Relaxed surfaces of S3Cu4Te3Li2Rb6 (Amm2)

Miller indices refer to the conventional cell with roughly a = 15.7 Å, b = 5.3 Å, c = 15.4 Å. A slab's termination, or an adsorbate's site, needn't be the most stable one. Unless it was free, the lattice is the bulk crystal's, which may come from another functional.

A (001) slab (8 Cu, 4 Li, 12 Rb, 6 S and 6 Te atoms), relaxed in r2SCAN with the first 12 atoms held:
36
Lattice="5.2498 0 0 0 15.4998 0 0 0 28.5629" pbc="T T F"
Te 2.625 7.75 11.999
Te 2.625 2.581 12.283
Te 2.625 12.919 12.283
Rb 0 0 12.805
Rb 0 5.208 12.755
Rb 0 10.292 12.755
Rb 2.625 7.75 15.758
Rb 2.625 2.53 15.905
Rb 2.625 12.97 15.905
S 0 5.182 16.037
S 0 10.318 16.037
S 0 0 16.312
Rb 0 7.75 7.914
Rb 0 2.61 8.098
Rb 0 12.89 8.098
S 2.625 5.169 8.229
S 2.625 10.33 8.229
S 2.625 0 8.505
Cu 2.625 6.496 9.885
Cu 2.625 9.004 9.885
Li 2.625 3.982 10.132
Li 2.625 11.518 10.132
Cu 2.625 1.234 10.262
Cu 2.625 14.266 10.262
Cu 0 6.49 17.711
Cu 0 9.01 17.711
Li 0 3.921 17.884
Li 0 11.579 17.884
Cu 0 1.238 18.073
Cu 0 14.262 18.073
Te 0 7.75 19.821
Te 0 2.592 20.093
Te 0 12.908 20.093
Rb 2.625 5.195 20.33
Rb 2.625 10.305 20.33
Rb 2.625 0 20.387

A (011) slab (12 Cu, 6 Li, 18 Rb, 9 S and 9 Te atoms), relaxed in r2SCAN with the first 18 atoms held:
54
Lattice="8.2377 0 0 0 15.4998 0 0 0 29.3439" pbc="T T F"
Rb 8.183 0 12.942
Rb 8.136 5.208 12.926
Rb 8.136 10.292 12.926
S 3.009 5.182 13.972
S 3.009 10.318 13.972
S 3.269 0 14.059
Cu 4.588 6.497 14.503
Cu 4.588 9.003 14.503
Cu 4.941 1.232 14.621
Li 4.799 3.965 14.573
Li 4.799 11.535 14.573
Cu 4.941 14.267 14.621
Te 6.583 7.75 15.173
Te 6.852 2.581 15.264
Te 6.852 12.919 15.264
Rb 2.047 2.53 16.418
Rb 1.908 7.75 16.371
Rb 2.047 12.97 16.418
Rb 1.926 5.257 8.135
Rb 1.926 10.243 8.135
Rb 2.064 0 8.353
Li 6.5 3.841 9.234
Li 6.5 11.659 9.234
S 5.057 0 9.547
S 4.73 5.187 9.484
S 4.73 10.313 9.484
Cu 6.391 6.491 9.637
Cu 6.391 9.009 9.637
Cu 6.789 1.235 9.749
Cu 6.789 14.265 9.749
Te 0.224 7.75 10.03
Te 0.478 2.665 10.093
Te 0.478 12.835 10.093
Rb 3.856 2.622 11.546
Rb 3.652 7.75 11.482
Rb 3.856 12.878 11.546
Rb 6.322 0 17.883
Rb 6.284 5.168 17.884
Rb 6.284 10.332 17.884
S 1.518 0 18.945
S 1.187 5.123 19.068
S 1.187 10.376 19.068
Cu 2.752 6.509 19.454
Cu 2.752 8.991 19.454
Cu 3.197 1.228 19.559
Cu 3.197 14.272 19.559
Li 3.122 4.112 19.852
Li 3.122 11.388 19.852
Te 4.719 7.75 20.16
Te 5.079 2.548 20.292
Te 5.079 12.952 20.292
Rb 0.267 2.457 20.889
Rb 8.214 7.75 20.893
Rb 0.267 13.042 20.889

A (104) slab (12 Cu, 6 Li, 18 Rb, 9 S and 9 Te atoms), relaxed in r2SCAN with the first 22 atoms held:
54
Lattice="5.2498 0 0 2.6249 31.968 0 0 0 28.867" pbc="T T F"
Rb 2.625 4.447 12.121
Te 5.25 1.817 12.246
Li 2.625 24.573 12.332
S 2.625 15.242 12.735
Rb 5.25 12.684 13.092
Cu 2.625 21.96 13.145
Te 2.625 28.703 13.233
Rb 5.25 31.352 13.345
Cu 2.625 19.57 13.747
S 2.625 10.261 13.989
Li 2.625 16.883 14.269
Rb 5.25 7.658 14.509
Rb 5.25 26.423 14.587
Cu 2.625 14.373 14.672
Te 2.625 23.76 14.771
Cu 2.625 11.944 15.284
S 2.625 5.304 15.522
Rb 5.25 2.751 15.745
Rb 5.25 21.385 15.907
Te 2.625 18.754 16.031
Li 2.625 9.543 16.118
S 2.625 0.211 16.521
Rb 2.625 1.646 7.835
S 5.25 3.516 8.041
S 2.625 30.218 8.944
Rb 5.25 28.064 9.097
Cu 5.25 5.189 9.389
Cu 5.25 2.788 10.029
Li 5.25 0.132 10.211
S 2.625 25.248 10.216
Rb 5.25 23.063 10.424
Rb 2.625 9.022 10.739
Cu 2.625 29.47 10.908
Te 5.25 6.884 11.134
Cu 2.625 26.989 11.449
S 2.625 20.338 11.745
Rb 5.25 17.883 11.904
Rb 2.625 29.999 16.604
Rb 5.25 16.236 16.827
Cu 2.625 6.939 16.921
Te 2.625 13.669 17.036
Cu 2.625 4.544 17.536
Li 2.625 1.969 17.895
Rb 2.625 25.208 17.955
Rb 5.25 11.304 18.156
S 5.25 26.896 18.26
Cu 5.25 31.363 18.471
Te 2.625 8.732 18.57
Cu 5.25 28.991 18.631
Rb 5.25 6.265 19.433
Te 2.625 3.643 19.816
Li 5.25 27.647 20.497
Rb 5.25 1.122 20.699
Te 5.25 30.395 20.726
